Relaxed surfaces of InAs (F-43m)

Miller indices refer to the conventional cell with roughly a = 6.1 Å. A slab's termination, or an adsorbate's site, needn't be the most stable one. Unless it was free, the lattice is the bulk crystal's, which may come from another functional.

A (110) slab with H added as an adsorbate (As8HIn8, net moment 0.8 μB), relaxed in RPBE with the first 8 atoms held:
17
Lattice="4.4228 6.2548 0 -4.4228 6.2548 0 0 0 20.9742" pbc="T T F"
As -2.211 7.834 5.649
As 2.211 7.834 5.649
In 0 0.285 6.441
In 0 6.54 6.441
In -2.211 9.229 7.971
In 2.211 9.229 7.971
As 0 4.543 8.215
As 0 10.798 8.215
As -2.215 7.652 10.263
As 2.248 7.757 10.314
In 0.065 6.189 10.38
In -0.031 12.324 10.52
In 2.371 3.356 12.04
As -0.066 4.401 12.438
In 1.934 9.216 12.632
As -0.067 11.061 12.93
H 0.186 5.327 13.634

A (110) slab with H added as an adsorbate (As8HIn8, net moment 0.8 μB), relaxed in RPBE with the first 8 atoms held:
17
Lattice="4.4228 6.2548 0 -4.4228 6.2548 0 0 0 20.9742" pbc="T T F"
As -2.211 7.834 5.649
As 2.211 7.834 5.649
In 0 0.285 6.441
In 0 6.54 6.441
In -2.211 9.229 7.971
In 2.211 9.229 7.971
As 0 4.543 8.215
As 0 10.798 8.215
As -2.19 7.744 10.319
As 2.226 7.663 10.27
In -4.358 6.174 10.394
In -0.017 6.085 10.513
H -0.363 9.716 11.325
In -2.028 3.383 12.047
As -0.042 10.672 12.502
In 1.875 2.936 12.667
As -0.055 4.849 12.937

A (110) slab with H added as an adsorbate (As8HIn8, net moment 1 μB), relaxed in RPBE with the first 8 atoms held:
17
Lattice="4.4228 6.2548 0 -4.4228 6.2548 0 0 0 20.9742" pbc="T T F"
As -2.211 7.834 5.649
As 2.211 7.834 5.649
In 0 0.285 6.441
In 0 6.54 6.441
In -2.211 9.229 7.971
In 2.211 9.229 7.971
As 0 4.543 8.215
As 0 10.798 8.215
As 2.19 7.642 10.246
As -2.18 7.745 10.284
In 0.04 12.427 10.422
In -0.041 6.051 10.534
In -2.108 3.357 12.04
As -0.109 10.646 12.426
In 1.93 2.904 12.599
As -0.031 4.727 12.886
H -2.289 8.083 13.974
